Relaxed crystal structures

Sr2Pd2Si (C2/c), relaxed in r2SCAN+rVV10:
{"group": "C2/c", "cell": {"a": 9.955, "b": 5.913, "c": 8.01, "beta": 101.68}, "sites": [["Sr", "8f", 0.1528, 0.1236, 0.1518], ["Pd", "8f", 0.1193, 0.374, 0.5039], ["Si", "4e", 0, 0.5988, 0.25]]}

Sr2Pd2Sn (C2/c), relaxed in r2SCAN+rVV10:
{"group": "C2/c", "cell": {"a": 10.259, "b": 5.945, "c": 8.454, "beta": 103.17}, "sites": [["Sr", "8f", 0.149, 0.1415, 0.148], ["Pd", "8f", 0.1312, 0.3669, 0.4986], ["Sn", "4e", 0, 0.6356, 0.25]]}

Sr2Pt2Si (C2/c), relaxed in r2SCAN+rVV10:
{"group": "C2/c", "cell": {"a": 9.773, "b": 5.957, "c": 7.947, "beta": 101.03}, "sites": [["Sr", "8f", 0.1532, 0.1212, 0.1514], ["Pt", "8f", 0.1217, 0.3708, 0.5048], ["Si", "4e", 0, 0.5863, 0.25]]}

Ca2Pd2Si (C2/c), relaxed in r2SCAN+rVV10:
{"group": "C2/c", "cell": {"a": 9.643, "b": 5.636, "c": 7.72, "beta": 101.77}, "sites": [["Ca", "8f", 0.152, 0.1271, 0.1524], ["Pd", "8f", 0.123, 0.3703, 0.5017], ["Si", "4e", 0, 0.6155, 0.25]]}

Ca2Pt2Si (C2/c), relaxed in r2SCAN+rVV10:
{"group": "C2/c", "cell": {"a": 9.535, "b": 5.656, "c": 7.71, "beta": 101.25}, "sites": [["Ca", "8f", 0.1527, 0.1255, 0.1525], ["Pt", "8f", 0.1248, 0.3672, 0.5032], ["Si", "4e", 0, 0.6006, 0.25]]}

Ca2Pd2Sn (C2/c), relaxed in r2SCAN+rVV10:
{"group": "C2/c", "cell": {"a": 9.95, "b": 5.657, "c": 8.223, "beta": 103.62}, "sites": [["Ca", "8f", 0.1499, 0.1472, 0.1496], ["Pd", "8f", 0.131, 0.3655, 0.4972], ["Sn", "4e", 0, 0.6555, 0.25]]}
